Relaxed structures from a DFT study of F on O's site next to N on O's site in HfO2 (Pca21)

They can include metastable forms and reference structures, such as a clean host or a free molecule. Learned potentials proposed many of the starting structures, and made any amorphous part.

A periodic cell (FHf48NO94, charge +1, net moment 1 μB), relaxed in HSE06:
144
Lattice="-5.245 -10.0681 5.0615 -5.245 5.0341 -10.1229 5.245 -5.0341 -10.1229" pbc="T T T"
Hf -0.118 -1.067 -17.805
O -1.412 0.096 -16.459
O -1.369 -4.816 -16.416
O -3.285 -2.855 -15.889
F -0.649 -2.175 -15.817
Hf -2.441 -6.21 -15.163
Hf 0.236 -3.982 -15.128
Hf -2.542 -1.131 -15.139
O -3.823 -5.212 -13.908
O -1.196 -4.868 -13.889
O -3.852 -0.177 -13.902
O -1.229 0.182 -13.927
O -4.531 -7.891 -13.378
O -1.915 -7.209 -13.362
O 0.71 -2.869 -13.382
O -4.53 -2.848 -13.373
O -1.908 -2.181 -13.4
Hf -2.783 -8.881 -12.64
Hf -5.415 -6.209 -12.647
Hf -0.171 -6.233 -12.612
Hf -2.787 -3.856 -12.636
Hf 2.46 -3.846 -12.636
Hf -0.174 -1.178 -12.646
Hf -2.794 1.195 -12.63
O -4.037 -10.261 -11.379
O -1.41 -9.882 -11.385
O -4.035 -5.224 -11.38
O 1.208 -5.206 -11.387
O -1.415 -4.852 -11.37
O 3.852 -4.834 -11.404
O -4.036 -0.185 -11.38
O -1.409 0.183 -11.391
O -5.961 -7.23 -10.854
O -3.329 -7.9 -10.836
O -0.713 -7.213 -10.826
O -3.333 -2.857 -10.843
O 1.92 -2.858 -10.837
O -5.957 -2.17 -10.831
O -0.712 -2.179 -10.846
O -3.332 2.174 -10.829
Hf 2.795 -6.204 -10.153
Hf -2.454 -11.246 -10.117
Hf -5.074 -8.89 -10.103
Hf 0.171 -8.901 -10.112
Hf -2.458 -6.209 -10.105
Hf -5.075 -3.861 -10.117
Hf 0.168 -3.856 -10.109
Hf -2.458 -1.169 -10.114
Hf -5.084 1.176 -10.115
O -3.847 -10.265 -8.853
O -1.227 -9.881 -8.859
O -3.838 -5.218 -8.852
O -6.46 -4.845 -8.859
O 4.038 -4.781 -8.881
O -1.222 0.192 -8.862
O 1.433 -5.246 -8.838
O -1.206 -4.852 -8.848
O -3.848 -0.17 -8.848
O -6.479 0.201 -8.843
O -1.917 -12.238 -8.312
O -4.541 -7.897 -8.314
O 0.708 -7.917 -8.29
O -7.16 -7.2 -8.305
O -1.918 -7.206 -8.297
N 3.365 -7.208 -8.279
O -4.536 -2.859 -8.308
O 0.711 -2.87 -8.305
O -7.163 -2.16 -8.302
O -1.914 -2.171 -8.312
O -4.577 2.195 -8.297
Hf -0.177 -11.242 -7.591
Hf 2.432 -8.956 -7.573
Hf -2.793 -8.898 -7.583
Hf -5.41 -6.202 -7.588
Hf -0.17 -6.22 -7.581
Hf -8.034 -3.86 -7.595
Hf -2.787 -3.862 -7.583
Hf 2.456 -3.853 -7.581
Hf -5.416 -1.182 -7.589
Hf -0.168 -1.166 -7.6
Hf -2.797 1.184 -7.585
O -4.032 -10.258 -6.324
O 1.219 -10.267 -6.308
O -1.403 -9.875 -6.326
O -9.262 -5.219 -6.331
O -4.027 -5.227 -6.325
O 1.197 -5.217 -6.308
O -6.642 -4.838 -6.33
O -1.409 -4.848 -6.319
O -4 -0.227 -6.319
O -1.404 0.194 -6.335
O -0.709 -12.227 -5.783
O -3.327 -7.9 -5.775
O -5.954 -7.206 -5.783
O -0.693 -7.204 -5.766
O -8.558 -2.854 -5.782
O -3.316 -2.877 -5.77
O 1.926 -2.882 -5.764
O -5.941 -2.16 -5.774
O -0.696 -2.166 -5.788
O -3.369 2.167 -5.777
Hf 0.184 -13.896 -5.086
Hf -2.453 -11.234 -5.053
Hf -5.074 -8.892 -5.057
Hf -7.682 -6.203 -5.068
Hf -2.453 -6.211 -5.053
Hf -5.07 -3.862 -5.058
Hf -2.425 -1.194 -5.063
Hf 0.177 -8.891 -5.045
Hf 0.152 -3.849 -5.05
O -3.841 -10.255 -3.795
O -1.208 -9.875 -3.795
O -9.078 -5.205 -3.811
O -3.841 -5.226 -3.795
O -6.461 -4.846 -3.796
O -1.217 -4.849 -3.787
O -3.828 -0.199 -3.794
O -1.215 0.185 -3.804
O -4.541 -2.865 -3.251
O -1.924 -12.226 -3.239
O -4.547 -7.9 -3.245
O -7.178 -7.199 -3.247
O -1.922 -7.206 -3.237
O 0.704 -2.86 -3.241
O -1.908 -2.174 -3.249
Hf -2.795 -8.896 -2.522
Hf -5.418 -6.209 -2.525
Hf -0.185 -6.212 -2.51
Hf -2.798 -3.861 -2.529
Hf -0.163 -1.164 -2.531
O -4.029 -10.264 -1.265
O -1.407 -9.883 -1.262
O -4.032 -5.224 -1.263
O -1.414 -4.839 -1.253
O -3.332 -7.9 -0.714
O -5.966 -7.211 -0.718
O -3.348 -2.848 -0.741
O -0.704 -2.161 -0.706
Hf -2.454 -11.245 0.002
Hf -5.077 -8.896 0.003
Hf -2.459 -6.213 0.001
O -3.837 -10.259 1.262
O -3.861 -5.252 1.263
O -4.545 -7.907 1.824

A periodic cell (FHf48NO94), relaxed in HSE06:
144
Lattice="-5.245 -10.0681 5.0615 -5.245 5.0341 -10.1229 5.245 -5.0341 -10.1229" pbc="T T T"
Hf -0.165 -1.173 -17.728
O -1.406 0.209 -16.524
O -1.405 -4.854 -16.446
O -0.739 -2.179 -15.92
Hf -2.446 -1.067 -15.26
Hf -2.451 -6.218 -15.186
Hf 0.162 -3.849 -15.189
O -3.87 -5.277 -13.907
O -1.252 -4.822 -13.905
O -3.884 -0.241 -13.941
N -1.243 0.1 -13.918
O -4.554 -7.917 -13.368
O -1.926 -7.202 -13.364
O 0.661 -2.834 -13.393
F -1.959 -2.262 -13.354
O -4.518 -2.891 -13.342
Hf 2.434 -3.849 -12.655
Hf -2.75 1.116 -12.691
Hf -2.807 -8.894 -12.633
Hf -5.445 -6.242 -12.642
Hf -0.178 -6.214 -12.649
Hf -2.868 -3.997 -12.601
Hf -0.101 -1.091 -12.632
O -4.041 -10.273 -11.37
O -1.406 -9.88 -11.381
O -4.046 -5.244 -11.38
O 1.198 -5.208 -11.396
O -1.428 -4.879 -11.373
O 3.826 -4.843 -11.407
O -4.005 -0.209 -11.402
O -1.389 0.198 -11.34
O 1.901 -2.842 -10.854
O -0.739 -2.188 -10.89
O -3.318 -7.903 -10.837
O -5.96 -7.219 -10.83
O -0.692 -7.21 -10.832
O -3.332 -2.882 -10.846
O -5.948 -2.171 -10.833
O -3.314 2.16 -10.829
Hf -2.449 -11.241 -10.116
Hf -5.118 -8.933 -10.074
Hf 0.181 -8.896 -10.11
Hf -2.455 -6.243 -10.094
Hf 2.795 -6.205 -10.131
Hf -5.087 -3.854 -10.101
Hf 0.151 -3.85 -10.131
Hf -2.449 -1.184 -10.112
Hf -5.052 1.173 -10.133
O -3.837 -5.221 -8.855
O 1.402 -5.218 -8.874
O -1.212 -4.841 -8.852
O 4.025 -4.847 -8.889
O -3.836 -0.192 -8.859
O -6.45 0.194 -8.856
O -3.787 -10.234 -8.833
O -1.195 -9.878 -8.849
O -6.464 -4.843 -8.848
O -1.212 0.185 -8.838
O -1.922 -12.235 -8.303
O -4.522 -7.883 -8.292
O 0.711 -7.891 -8.3
O -7.163 -7.197 -8.291
O -1.902 -7.197 -8.3
O 3.323 -7.193 -8.314
O -4.54 -2.861 -8.307
O 0.696 -2.85 -8.334
O -7.16 -2.171 -8.303
O -1.915 -2.175 -8.313
O -4.54 2.166 -8.312
Hf -0.163 -11.239 -7.582
Hf -2.772 -8.873 -7.574
Hf 2.46 -8.875 -7.567
Hf -5.418 -6.21 -7.58
Hf -0.164 -6.2 -7.591
Hf -8.039 -3.863 -7.587
Hf -2.794 -3.86 -7.585
Hf 2.436 -3.847 -7.626
Hf -5.415 -1.167 -7.589
Hf -0.171 -1.167 -7.578
Hf -2.795 1.174 -7.587
O 1.218 -10.252 -6.314
O -4.014 -10.225 -6.311
O -1.397 -9.872 -6.318
O -9.279 -5.225 -6.327
O -4.026 -5.219 -6.322
O 1.225 -5.203 -6.348
O -6.656 -4.841 -6.32
O -1.402 -4.843 -6.325
O -4.031 -0.186 -6.328
O -1.413 0.191 -6.32
O -0.708 -12.237 -5.776
O -3.319 -7.889 -5.761
O -5.936 -7.187 -5.759
O -0.697 -7.196 -5.775
O -8.576 -2.863 -5.781
O -3.33 -2.861 -5.777
O 1.908 -2.863 -5.798
O -5.95 -2.169 -5.769
O -0.713 -2.168 -5.777
O -3.334 2.171 -5.775
O 1.925 -7.897 -5.744
Hf 0.167 -13.932 -5.067
Hf -2.446 -11.229 -5.058
Hf -7.702 -6.219 -5.057
Hf -2.45 -6.2 -5.052
Hf -5.08 -3.863 -5.053
Hf 0.16 -3.852 -5.052
Hf -2.46 -1.169 -5.054
Hf -5.077 -8.873 -5.03
Hf 0.18 -8.88 -5.049
O -3.836 -10.253 -3.789
O -1.218 -9.879 -3.785
O -9.087 -5.23 -3.792
O -3.843 -5.224 -3.789
O -6.465 -4.841 -3.787
O -1.23 -4.839 -3.792
O -3.857 -0.178 -3.798
O -1.221 0.187 -3.798
O -1.926 -12.236 -3.262
O 0.719 -2.875 -3.264
O -4.538 -7.894 -3.227
O -7.16 -7.206 -3.241
O -1.907 -7.21 -3.247
O -4.541 -2.861 -3.246
O -1.919 -2.171 -3.248
Hf -2.789 -8.895 -2.514
Hf -5.42 -6.2 -2.52
Hf -0.172 -6.213 -2.531
Hf -2.792 -3.861 -2.524
Hf -0.166 -1.185 -2.534
O -4.034 -10.254 -1.258
O -1.413 -9.891 -1.253
O -4.024 -5.223 -1.257
O -1.394 -4.848 -1.268
O -3.322 -7.896 -0.704
O -5.951 -7.202 -0.71
O -3.322 -2.863 -0.72
O -0.7 -2.171 -0.722
Hf -2.454 -11.258 0.019
Hf -5.076 -8.891 0.009
Hf -2.446 -6.202 0.014
O -3.842 -10.257 1.269
O -3.823 -5.214 1.28
O -4.541 -7.895 1.818

A periodic cell (FHf48NO94, charge -2), relaxed in HSE06:
144
Lattice="-5.245 -10.0681 5.0615 -5.245 5.0341 -10.1229 5.245 -5.0341 -10.1229" pbc="T T T"
Hf -0.156 -1.132 -17.795
N -1.312 -4.881 -16.454
O -1.425 0.09 -16.445
O -3.288 -2.828 -15.899
F -0.666 -2.206 -15.836
Hf 0.201 -4.124 -15.161
Hf -2.196 -6.247 -15.11
Hf -2.538 -1.142 -15.129
O -3.847 -5.243 -13.95
O -3.853 -0.159 -13.922
O -1.22 0.177 -13.92
O -1.283 -4.695 -13.801
O 0.703 -2.875 -13.357
O -4.526 -2.845 -13.412
O -1.947 -2.128 -13.358
O -4.584 -7.941 -13.316
O -1.993 -7.194 -13.203
Hf -5.403 -6.204 -12.667
Hf -0.194 -6.22 -12.724
Hf -2.815 -3.876 -12.658
Hf -2.817 -8.911 -12.609
Hf 2.457 -3.84 -12.62
Hf -0.175 -1.213 -12.644
Hf -2.778 1.183 -12.643
O -4.072 -10.293 -11.375
O -1.427 -9.912 -11.385
O -4.031 -5.233 -11.39
O 1.227 -5.237 -11.382
O -1.408 -4.846 -11.351
O 3.834 -4.842 -11.378
O -4.03 -0.194 -11.406
O -1.418 0.174 -11.379
O -5.955 -7.23 -10.86
O -3.323 -2.859 -10.855
O -5.947 -2.187 -10.917
O -3.331 2.176 -10.866
O -3.33 -7.939 -10.78
O -0.699 -7.218 -10.797
O 1.908 -2.862 -10.826
O -0.7 -2.179 -10.82
Hf -2.462 -11.29 -10.12
Hf -5.086 -8.891 -10.099
Hf 0.186 -8.884 -10.112
Hf -2.43 -6.223 -10.121
Hf 2.781 -6.218 -10.111
Hf -5.067 -3.85 -10.113
Hf 0.162 -3.895 -10.123
Hf -2.458 -1.191 -10.11
Hf -5.068 1.178 -10.143
O -3.841 -10.28 -8.855
O -1.22 -9.877 -8.865
O -3.816 -5.236 -8.859
O 4.018 -4.83 -8.86
O -3.835 -0.15 -8.887
O -6.472 0.202 -8.933
O -1.213 0.186 -8.853
O 1.415 -5.218 -8.841
O -6.4 -4.857 -8.845
O -1.211 -4.852 -8.838
O -7.15 -2.178 -8.521
O -4.478 -2.836 -8.383
O -1.914 -12.245 -8.322
O -4.555 -7.918 -8.294
O 0.71 -7.887 -8.318
O -7.142 -7.232 -8.327
O -1.927 -7.205 -8.285
O 3.353 -7.2 -8.261
O 0.71 -2.867 -8.294
O -1.905 -2.164 -8.289
O -4.533 2.184 -8.32
Hf -0.154 -11.217 -7.602
Hf 2.5 -8.954 -7.557
Hf -2.803 -8.904 -7.599
Hf -0.173 -6.23 -7.581
Hf -2.823 -3.863 -7.585
Hf 2.449 -3.848 -7.573
Hf -0.158 -1.164 -7.592
Hf -5.471 -1.143 -7.645
Hf -2.789 1.163 -7.579
Hf -5.406 -6.199 -7.55
Hf -7.918 -3.724 -7.454
O 1.153 -10.174 -6.392
O -3.916 -0.308 -6.368
O -4.037 -10.266 -6.322
O -1.438 -9.877 -6.328
O -9.296 -5.185 -6.293
O -4.05 -5.18 -6.325
O 1.187 -5.204 -6.312
O -6.726 -5.014 -6.345
O -1.422 -4.83 -6.32
O -6.23 -2.568 -6.276
O -1.36 0.216 -6.318
O -0.729 -12.225 -5.793
O -3.336 -7.891 -5.789
O -5.959 -7.253 -5.758
O -0.703 -7.2 -5.776
O 1.931 -2.865 -5.762
O -0.696 -2.161 -5.786
O -3.379 2.129 -5.788
O -3.339 -2.852 -5.723
O -8.614 -2.823 -5.692
Hf 0.164 -13.887 -5.061
Hf -2.458 -11.237 -5.062
Hf -5.075 -8.905 -5.057
Hf 0.184 -8.911 -5.077
Hf -2.483 -6.186 -5.075
Hf 0.155 -3.839 -5.057
Hf -2.401 -1.163 -5.059
Hf -7.712 -6.222 -5.046
Hf -5.094 -3.659 -4.952
O -3.837 -10.261 -3.785
O -1.217 -9.872 -3.804
O -9.113 -5.239 -3.784
O -3.848 -5.227 -3.8
O -6.493 -4.812 -3.798
O -1.216 -4.849 -3.815
O -3.764 -0.178 -3.765
O -1.175 0.188 -3.785
O -1.921 -12.238 -3.258
O -4.545 -7.9 -3.253
O -1.932 -7.198 -3.263
O -7.161 -7.202 -3.226
O 0.71 -2.846 -3.247
O -1.895 -2.172 -3.242
O -4.53 -2.944 -3.08
Hf -2.79 -8.89 -2.529
Hf -5.418 -6.192 -2.542
Hf -0.176 -6.219 -2.549
Hf -2.772 -3.863 -2.53
Hf -0.13 -1.138 -2.508
O -1.405 -9.887 -1.266
O -4.032 -5.226 -1.28
O -1.378 -4.837 -1.302
O -4.012 -10.268 -1.246
O -3.338 -7.887 -0.765
O -5.945 -7.211 -0.701
O -3.275 -2.897 -0.674
O -0.687 -2.146 -0.695
Hf -2.461 -6.189 -0.069
Hf -2.439 -11.22 0.037
Hf -5.023 -8.884 0.042
O -3.826 -5.237 1.24
O -3.778 -10.22 1.304
O -4.507 -7.879 1.854

A periodic cell (FHf48NO94, charge +1, net moment 1 μB), relaxed in DD-r2SCAN (21.2% exact exchange):
144
Lattice="-5.2256 -10.0338 5.043 -5.2256 5.0169 -10.086 5.2256 -5.0169 -10.086" pbc="T T T"
Hf -0.117 -1.064 -17.738
O -1.357 -4.793 -16.36
O -1.398 0.103 -16.399
O -3.267 -2.854 -15.82
F -0.643 -2.157 -15.751
Hf -2.434 -6.187 -15.11
Hf 0.232 -3.967 -15.078
Hf -2.531 -1.127 -15.087
O -3.818 -5.201 -13.86
O -3.844 -0.183 -13.856
O -1.231 0.187 -13.878
O -1.2 -4.844 -13.842
O -4.521 -7.872 -13.318
O -1.914 -7.176 -13.304
O 0.701 -2.865 -13.326
O -4.52 -2.846 -13.314
O -1.905 -2.167 -13.343
Hf -2.772 -8.853 -12.597
Hf -5.394 -6.185 -12.604
Hf -0.17 -6.209 -12.569
Hf -2.776 -3.846 -12.593
Hf 2.451 -3.835 -12.593
Hf -0.171 -1.172 -12.601
Hf -2.783 1.188 -12.587
O 3.846 -4.811 -11.364
O -1.396 0.189 -11.352
O -4.015 -10.232 -11.34
O -1.397 -9.842 -11.346
O -4.012 -5.212 -11.341
O 1.211 -5.193 -11.349
O -1.402 -4.829 -11.332
O -4.013 -0.189 -11.342
O -3.311 -7.88 -10.786
O -5.933 -7.197 -10.805
O -0.704 -7.18 -10.777
O -3.314 -2.854 -10.794
O 1.918 -2.855 -10.789
O -5.928 -2.154 -10.782
O -0.703 -2.164 -10.796
O -3.313 2.159 -10.779
Hf -2.446 -11.205 -10.082
Hf -5.057 -8.862 -10.069
Hf 0.169 -8.872 -10.078
Hf -2.45 -6.185 -10.071
Hf 2.784 -6.18 -10.119
Hf -5.057 -3.849 -10.083
Hf 0.167 -3.845 -10.074
Hf -2.45 -1.163 -10.079
Hf -5.065 1.17 -10.081
O -3.84 -10.235 -8.824
O -1.231 -9.841 -8.829
O -3.831 -5.205 -8.823
O 1.42 -5.233 -8.809
O -6.444 -4.823 -8.83
O -1.209 -4.829 -8.818
O 4.016 -4.761 -8.85
O -3.841 -0.175 -8.819
O -6.462 0.206 -8.814
O -1.225 0.198 -8.832
O -1.917 -12.189 -8.272
O -4.531 -7.878 -8.274
O -7.14 -7.168 -8.265
O -1.918 -7.173 -8.257
O -4.526 -2.856 -8.268
O 0.703 -2.867 -8.264
O -1.914 -2.155 -8.271
O -7.143 -2.145 -8.262
O -4.566 2.18 -8.256
O 0.697 -7.898 -8.249
N 3.343 -7.176 -8.238
Hf -0.177 -11.203 -7.565
Hf -2.783 -8.869 -7.558
Hf -5.39 -6.179 -7.563
Hf -0.17 -6.196 -7.556
Hf -2.776 -3.85 -7.558
Hf -8.004 -3.848 -7.57
Hf 2.448 -3.841 -7.556
Hf -5.395 -1.175 -7.564
Hf -0.168 -1.16 -7.574
Hf -2.787 1.178 -7.56
Hf 2.422 -8.929 -7.547
O -4.009 -10.228 -6.304
O 1.221 -10.238 -6.288
O -1.391 -9.835 -6.305
O -9.221 -5.207 -6.311
O -4.005 -5.214 -6.304
O 1.201 -5.205 -6.289
O -6.611 -4.815 -6.31
O -1.396 -4.825 -6.299
O -3.979 -0.228 -6.299
O -1.393 0.2 -6.314
O -0.7 -12.178 -5.751
O -5.925 -7.173 -5.752
O -8.52 -2.852 -5.75
O -0.687 -2.151 -5.756
O -3.308 -7.88 -5.744
O -0.684 -7.171 -5.735
O -3.298 -2.874 -5.74
O 1.926 -2.88 -5.733
O -5.913 -2.144 -5.743
O -3.353 2.156 -5.748
Hf 0.182 -13.851 -5.069
Hf -7.655 -6.18 -5.052
Hf -2.445 -11.193 -5.037
Hf -5.056 -8.863 -5.04
Hf 0.175 -8.862 -5.029
Hf -2.444 -6.188 -5.037
Hf -5.052 -3.849 -5.042
Hf 0.152 -3.838 -5.034
Hf -2.417 -1.187 -5.046
O -3.835 -10.225 -3.784
O -1.211 -9.835 -3.784
O -9.051 -5.191 -3.8
O -3.834 -5.213 -3.784
O -6.444 -4.823 -3.785
O -1.22 -4.826 -3.776
O -3.823 -0.204 -3.783
O -1.219 0.191 -3.792
O -1.924 -12.177 -3.217
O -4.536 -7.88 -3.223
O -7.158 -7.166 -3.225
O -1.921 -7.173 -3.215
O -4.531 -2.862 -3.23
O 0.695 -2.858 -3.219
O -1.908 -2.158 -3.226
Hf -2.784 -8.867 -2.515
Hf -5.397 -6.186 -2.518
Hf -0.183 -6.188 -2.503
Hf -2.787 -3.85 -2.522
Hf -0.161 -1.158 -2.524
O -4.007 -10.234 -1.263
O -1.394 -9.843 -1.26
O -4.01 -5.211 -1.261
O -1.401 -4.816 -1.252
O -3.314 -7.88 -0.701
O -5.938 -7.179 -0.706
O -3.329 -2.845 -0.729
O -0.695 -2.145 -0.693
Hf -2.446 -11.204 0
Hf -5.059 -8.867 0.001
Hf -2.451 -6.189 -0.001
O -3.831 -10.229 1.255
O -3.854 -5.239 1.255
O -4.536 -7.887 1.828

A periodic cell (FHf48NO94), relaxed in DD-r2SCAN (21.2% exact exchange):
144
Lattice="-5.2256 -10.0338 5.043 -5.2256 5.0169 -10.086 5.2256 -5.0169 -10.086" pbc="T T T"
Hf -0.165 -1.168 -17.666
O -1.395 0.212 -16.465
O -1.394 -4.833 -16.389
O -0.731 -2.168 -15.854
O -3.302 -2.862 -15.798
Hf -2.438 -1.066 -15.205
Hf -2.444 -6.195 -15.133
Hf 0.16 -3.839 -15.136
O -3.862 -5.262 -13.859
O -1.255 -4.799 -13.858
O -3.876 -0.246 -13.892
N -1.243 0.104 -13.869
O -4.544 -7.897 -13.31
O -1.926 -7.17 -13.305
O -4.505 -2.886 -13.285
O 0.652 -2.832 -13.336
F -1.955 -2.246 -13.296
Hf -2.796 -8.867 -12.59
Hf -5.425 -6.219 -12.598
Hf -0.177 -6.192 -12.605
Hf -2.854 -3.983 -12.559
Hf 2.425 -3.839 -12.612
Hf -0.104 -1.089 -12.588
Hf -2.742 1.113 -12.644
O 1.202 -5.197 -11.357
O 3.819 -4.821 -11.368
O -3.985 -0.214 -11.363
O -4.019 -10.244 -11.333
O -1.394 -9.84 -11.342
O -4.023 -5.233 -11.341
O -1.416 -4.857 -11.335
O -1.38 0.201 -11.3
O -3.3 -7.885 -10.788
O -5.932 -7.187 -10.78
O -0.685 -7.178 -10.782
O -3.315 -2.878 -10.799
O 1.898 -2.84 -10.806
O -5.92 -2.157 -10.784
O -0.733 -2.176 -10.841
O -3.297 2.146 -10.779
Hf -2.441 -11.201 -10.081
Hf 0.179 -8.869 -10.075
Hf -2.447 -6.22 -10.06
Hf 2.782 -6.182 -10.097
Hf -5.07 -3.844 -10.067
Hf 0.149 -3.84 -10.096
Hf -2.442 -1.178 -10.076
Hf -5.036 1.167 -10.098
Hf -5.099 -8.904 -10.041
O 4.001 -4.825 -8.859
O -3.779 -10.205 -8.805
O -1.198 -9.839 -8.819
O -3.831 -5.208 -8.826
O 1.388 -5.207 -8.844
O -6.448 -4.822 -8.819
O -1.217 -4.82 -8.823
O -3.83 -0.197 -8.829
O -6.436 0.199 -8.826
O -1.216 0.189 -8.808
O -1.921 -12.187 -8.263
O -4.511 -7.863 -8.253
O 0.702 -7.872 -8.259
O -7.145 -7.165 -8.25
O -1.902 -7.166 -8.26
O 3.303 -7.162 -8.275
O -4.53 -2.859 -8.268
O 0.686 -2.849 -8.294
O -7.14 -2.157 -8.262
O -1.915 -2.161 -8.272
O -4.53 2.151 -8.271
Hf -0.162 -11.2 -7.556
Hf -5.398 -6.187 -7.555
Hf -0.164 -6.177 -7.566
Hf -8.009 -3.852 -7.562
Hf -2.783 -3.85 -7.559
Hf 2.427 -3.838 -7.6
Hf -5.395 -1.163 -7.563
Hf -0.17 -1.162 -7.552
Hf -2.784 1.168 -7.561
Hf -2.762 -8.845 -7.549
Hf 2.451 -8.848 -7.542
O -3.994 -10.197 -6.292
O 1.22 -10.223 -6.294
O -1.386 -9.834 -6.298
O -9.238 -5.213 -6.307
O -4.005 -5.208 -6.302
O 1.226 -5.191 -6.328
O -6.624 -4.819 -6.299
O -1.39 -4.822 -6.305
O -4.009 -0.192 -6.307
O -1.4 0.195 -6.3
O 1.907 -2.861 -5.767
O -0.701 -12.189 -5.745
O -3.302 -7.871 -5.73
O -5.909 -7.156 -5.728
O -0.689 -7.165 -5.744
O -8.539 -2.861 -5.75
O -3.313 -2.86 -5.746
O -5.923 -2.154 -5.738
O -0.705 -2.154 -5.746
O -3.315 2.156 -5.744
Hf 0.165 -13.887 -5.051
Hf -2.439 -11.189 -5.042
Hf 0.178 -8.853 -5.033
Hf -5.06 -8.845 -5.014
Hf -7.675 -6.195 -5.041
Hf -2.443 -6.178 -5.036
Hf -5.062 -3.853 -5.037
Hf 0.159 -3.842 -5.036
Hf -2.452 -1.164 -5.038
O -3.829 -10.224 -3.778
O -1.221 -9.84 -3.774
O -9.062 -5.217 -3.782
O -3.837 -5.213 -3.778
O -6.449 -4.82 -3.776
O -1.233 -4.817 -3.781
O -3.851 -0.185 -3.786
O -1.225 0.192 -3.787
O -1.926 -12.188 -3.24
O -4.528 -7.875 -3.205
O -7.14 -7.174 -3.22
O -1.906 -7.179 -3.226
O -4.531 -2.86 -3.223
O 0.708 -2.873 -3.241
O -1.919 -2.156 -3.226
Hf -2.779 -8.867 -2.507
Hf -5.4 -6.178 -2.513
Hf -0.171 -6.19 -2.523
Hf -2.782 -3.85 -2.517
Hf -0.166 -1.179 -2.527
O -4.012 -10.225 -1.256
O -1.4 -9.852 -1.251
O -4.002 -5.212 -1.255
O -1.382 -4.827 -1.265
O -3.304 -7.877 -0.692
O -5.922 -7.171 -0.698
O -3.305 -2.861 -0.707
O -0.692 -2.156 -0.709
Hf -2.446 -11.218 0.017
Hf -5.059 -8.863 0.007
Hf -2.439 -6.179 0.012
O -3.836 -10.228 1.262
O -3.817 -5.203 1.273
O -4.531 -7.876 1.821
